Relaxed structures: P213 FeSi(100) on F-43m CdTe(100)

2 cells of FeSi(100) on 2 of CdTe(100), with [01-1] along [001]; the film is strained by +4.9% and +4.9% in the plane and −3.0% along its normal. The learned potential PET-MAD placed the film on the substrate, for up to three pairs of terminations. DFT then relaxed up to 6 Å on each side of the interface, with the rest of the substrate held and the rest of the film rigid, and the same atoms of each slab alone.

The interface (14 Cd, 44 Fe, 44 Si and 14 Te atoms), relaxed in r2SCAN+rVV10:
116
Lattice="4.6152 4.6152 0 -4.6152 4.6152 0 0 0 57.6" pbc="T T F"
Cd 2.305 2.304 6.74
Te -0.323 2.311 6.775
Te 0.319 6.923 6.771
Cd 0 0.001 8.451
Cd 0 4.618 8.455
Te -2.309 4.63 10.102
Te 2.308 4.602 10.102
Cd -2.308 2.308 11.727
Cd 2.308 2.308 11.727
Te 0 2.308 13.359
Te 0 6.923 13.359
Cd 0 0 14.99
Cd 0 4.615 14.99
Te -2.308 4.615 16.622
Te 2.308 4.615 16.622
Cd -2.308 2.308 18.254
Cd 2.308 2.308 18.254
Te 0 2.308 19.886
Te 0 6.923 19.886
Cd 0 0 21.517
Cd 0 4.615 21.517
Te 2.283 4.703 23.119
Te -2.316 4.704 23.152
Cd 2.075 2.463 24.776
Cd 2.162 7.004 24.769
Te -0.143 1.816 26.384
Te -0.173 7.035 26.358
Cd -0.952 4.439 27.145
Fe 0.268 2.554 28.844
Fe 0.277 7.201 28.87
Si -3.468 4.862 28.954
Si 1.151 4.884 29.013
Si -2.016 2.424 29.589
Si -2.019 7.069 29.56
Fe -1.133 4.848 29.765
Fe 3.493 4.824 29.764
Si 0.274 1.606 30.976
Fe -3.352 3.788 30.971
Fe 1.254 3.782 30.982
Si 0.26 6.232 30.993
Si -1.207 3.899 31.805
Si 3.411 3.906 31.801
Fe -2.174 6.087 31.889
Fe 2.436 6.086 31.895
Fe 0.13 2.537 33.06
Si -3.526 4.734 33.138
Si 1.086 4.73 33.14
Fe 0.129 7.16 33.064
Si -2.03 2.408 33.941
Si -2.03 7.023 33.941
Fe -1.069 4.855 34.031
Fe 3.546 4.855 34.031
Fe -3.374 3.766 35.184
Fe 1.241 3.766 35.184
Si 0.271 1.605 35.272
Si 0.271 6.22 35.272
Si -1.225 3.907 36.075
Si 3.391 3.907 36.075
Fe -2.191 6.077 36.162
Fe 2.424 6.077 36.162
Fe 0.123 2.547 37.319
Fe 0.123 7.162 37.319
Si -3.527 4.711 37.405
Si 1.089 4.711 37.405
Si -2.03 2.408 38.207
Si -2.03 7.023 38.207
Fe -1.069 4.855 38.296
Fe 3.546 4.855 38.296
Fe -3.374 3.766 39.449
Fe 1.241 3.766 39.449
Si 0.271 1.605 39.538
Si 0.271 6.22 39.538
Si -1.225 3.907 40.341
Si 3.391 3.907 40.341
Fe -2.191 6.077 40.428
Fe 2.424 6.077 40.428
Fe 0.123 2.547 41.585
Fe 0.123 7.162 41.585
Si -3.527 4.711 41.671
Si 1.089 4.711 41.671
Si -2.03 2.408 42.472
Si -2.03 7.023 42.472
Fe -1.069 4.855 42.562
Fe 3.546 4.855 42.562
Fe -3.374 3.766 43.715
Fe 1.241 3.766 43.715
Si 0.271 1.605 43.803
Si 0.271 6.22 43.803
Si -1.225 3.907 44.606
Si 3.391 3.907 44.606
Fe -2.191 6.077 44.693
Fe 2.424 6.077 44.693
Fe 0.123 2.547 45.85
Si -3.527 4.711 45.936
Si 1.089 4.711 45.936
Fe 0.123 7.162 45.85
Si -2.029 2.413 46.725
Si -2.029 7.028 46.725
Fe -1.066 4.853 46.82
Fe 3.549 4.853 46.82
Fe -3.375 3.76 47.968
Fe 1.241 3.76 47.968
Si 0.269 1.594 48.064
Si 0.269 6.209 48.064
Si -1.194 3.875 48.846
Si 3.421 3.875 48.846
Fe -2.199 6.097 48.904
Fe 2.416 6.097 48.904
Fe 0.189 2.508 50.115
Fe 0.189 7.123 50.115
Si -3.546 4.724 50.297
Si 1.069 4.724 50.297
Si -2.036 2.599 50.892
Si 2.579 2.599 50.892
Fe -1.219 4.834 50.868
Fe 3.396 4.834 50.868

The strained slab of P213 FeSi(100) alone (44 Fe and 44 Si atoms), relaxed in r2SCAN+rVV10:
88
Lattice="4.6152 4.6152 0 -4.6152 4.6152 0 0 0 35.84" pbc="T T F"
Si -3.582 4.963 6.943
Si 1.032 4.962 6.943
Fe 0.213 2.586 6.978
Fe 0.213 7.201 6.979
Si -2.063 2.446 7.543
Si -2.063 7.062 7.543
Fe -1.169 4.858 7.728
Fe 3.447 4.858 7.728
Fe -3.416 3.808 8.94
Fe 1.2 3.809 8.941
Si 0.209 1.591 9.012
Si 0.209 6.205 9.012
Si -1.259 3.926 9.772
Si 3.357 3.927 9.772
Fe -2.225 6.114 9.873
Fe 2.39 6.114 9.873
Fe 0.082 2.571 11.043
Fe 0.082 7.186 11.043
Si -3.567 4.75 11.12
Si 1.048 4.75 11.12
Si -2.075 2.431 11.922
Si -2.075 7.046 11.922
Fe -1.113 4.878 12.012
Fe 3.502 4.878 12.012
Fe -3.419 3.789 13.165
Fe 1.196 3.789 13.165
Si 0.226 1.628 13.253
Si 0.226 6.243 13.253
Si -1.269 3.931 14.056
Si 3.346 3.931 14.056
Fe -2.235 6.1 14.143
Fe 2.38 6.1 14.143
Fe 0.079 2.571 15.3
Fe 0.079 7.186 15.3
Si -3.571 4.734 15.386
Si 1.044 4.734 15.386
Si -2.075 2.431 16.188
Si -2.075 7.046 16.188
Fe -1.113 4.878 16.277
Fe 3.502 4.878 16.277
Fe -3.419 3.789 17.43
Fe 1.196 3.789 17.43
Si 0.226 1.628 17.519
Si 0.226 6.243 17.519
Si -1.269 3.931 18.322
Si 3.346 3.931 18.322
Fe -2.235 6.1 18.409
Fe 2.38 6.1 18.409
Fe 0.079 2.571 19.566
Fe 0.079 7.186 19.566
Si -3.571 4.734 19.652
Si 1.044 4.734 19.652
Si -2.075 2.431 20.453
Fe -1.113 4.878 20.543
Fe 3.502 4.878 20.543
Si -2.075 7.046 20.453
Fe -3.419 3.789 21.696
Fe 1.196 3.789 21.696
Si 0.226 1.628 21.784
Si 0.226 6.243 21.784
Si -1.269 3.931 22.587
Si 3.346 3.931 22.587
Fe -2.235 6.1 22.674
Fe 2.38 6.1 22.674
Fe 0.079 2.571 23.831
Fe 0.079 7.186 23.831
Si -3.571 4.734 23.917
Si 1.044 4.734 23.917
Si -2.074 2.436 24.706
Si -2.074 7.051 24.706
Fe -1.111 4.876 24.801
Fe 3.505 4.876 24.801
Fe -3.419 3.784 25.949
Fe 1.196 3.784 25.949
Si 0.225 1.617 26.045
Si 0.225 6.232 26.045
Si -1.239 3.899 26.827
Si 3.376 3.899 26.827
Fe -2.244 6.12 26.885
Fe 2.371 6.12 26.885
Fe 0.144 2.531 28.096
Fe 0.144 7.147 28.096
Si -3.591 4.747 28.278
Si 1.024 4.747 28.278
Fe -1.264 4.858 28.849
Fe 3.351 4.858 28.849
Si -2.081 2.622 28.873
Si 2.534 2.622 28.873

The interface (14 Cd, 44 Fe, 44 Si and 14 Te atoms), relaxed in r2SCAN+rVV10:
116
Lattice="4.6152 4.6152 0 -4.6152 4.6152 0 0 0 60.48" pbc="T T F"
Te -0.024 2.299 7.195
Cd 0.002 0.595 9.266
Cd 0.013 4.02 9.256
Te -2.304 4.622 10.78
Te 2.309 4.622 10.791
Cd -2.283 6.926 12.435
Cd 2.286 6.935 12.437
Te 0 2.308 14.057
Te 0 6.923 14.057
Cd 0 0 15.689
Cd 0 4.615 15.689
Te -2.308 4.615 17.321
Te 2.308 4.615 17.321
Cd -2.308 2.308 18.953
Cd 2.308 2.308 18.953
Te 0 2.308 20.584
Te 0 6.923 20.584
Cd 0 0 22.216
Cd 0 4.615 22.216
Te -2.308 4.615 23.848
Te 2.308 4.615 23.848
Cd -2.315 6.888 25.44
Cd -2.303 2.322 25.5
Te 0.048 2.432 27.112
Te -0.046 7.042 27.096
Cd 4.269 4.838 28.845
Cd 0.444 4.862 28.84
Te -2.295 3.423 29.774
Fe -0.163 4.221 31.272
Si 2.266 5.025 31.261
Fe 0.158 8.847 31.315
Si -2.228 5.297 31.545
Si -0.092 1.933 31.944
Si -0.124 6.574 31.95
Fe -2.31 2.819 32.194
Fe 2.291 2.889 32.19
Fe 1.237 5.246 33.341
Si -0.939 4.24 33.439
Si 3.657 4.292 33.392
Fe -3.394 5.272 33.426
Si 1.359 2.817 34.221
Si 1.313 7.392 34.22
Fe -1.101 1.824 34.308
Fe -1.079 6.438 34.31
Fe -0.015 4.13 35.486
Si 2.158 5.092 35.544
Fe -0.018 8.755 35.48
Si -2.431 5.096 35.569
Si -0.153 1.975 36.359
Fe -2.321 2.937 36.449
Fe 2.295 2.937 36.449
Si -0.153 6.59 36.359
Fe -3.41 5.247 37.602
Fe 1.205 5.247 37.602
Si -0.956 4.276 37.69
Si 3.659 4.276 37.69
Si 1.347 2.781 38.493
Si 1.347 7.396 38.493
Fe -1.099 1.815 38.58
Fe -1.099 6.43 38.58
Fe -0.013 4.129 39.737
Fe -0.013 8.744 39.737
Si -2.465 5.094 39.823
Si 2.151 5.094 39.823
Si -0.153 1.975 40.625
Si -0.153 6.59 40.625
Fe -2.321 2.937 40.714
Fe 2.295 2.937 40.714
Fe -3.41 5.247 41.867
Fe 1.205 5.247 41.867
Si -0.956 4.276 41.956
Si 3.659 4.276 41.956
Fe -1.099 1.815 42.846
Si 1.347 2.781 42.759
Fe -1.099 6.43 42.846
Si 1.347 7.396 42.759
Fe -0.013 4.129 44.003
Fe -0.013 8.744 44.003
Si -2.465 5.094 44.089
Si 2.151 5.094 44.089
Si -0.153 1.975 44.89
Si -0.153 6.59 44.89
Fe -2.321 2.937 44.98
Fe 2.295 2.937 44.98
Fe -3.41 5.247 46.133
Fe 1.205 5.247 46.133
Si -0.956 4.276 46.221
Si 3.659 4.276 46.221
Si 1.347 2.781 47.024
Si 1.347 7.396 47.024
Fe -1.099 1.815 47.111
Fe -1.099 6.43 47.111
Fe -0.013 4.129 48.268
Fe -0.013 8.744 48.268
Si -2.465 5.094 48.354
Si 2.151 5.094 48.354
Si -0.148 1.976 49.143
Si -0.148 6.592 49.143
Fe -2.323 2.94 49.238
Fe 2.292 2.94 49.238
Fe -3.415 5.246 50.386
Fe 1.2 5.246 50.386
Si -0.967 4.275 50.482
Si 3.648 4.275 50.482
Fe -1.079 1.806 51.322
Si 1.315 2.811 51.264
Fe -1.079 6.422 51.322
Si 1.315 7.426 51.264
Fe -0.053 4.194 52.533
Fe -0.052 8.81 52.533
Si -2.452 5.075 52.715
Si 2.163 5.075 52.715
Si 0.039 1.97 53.31
Fe -2.341 2.787 53.286
Fe 2.274 2.787 53.286
Si 0.039 6.585 53.31
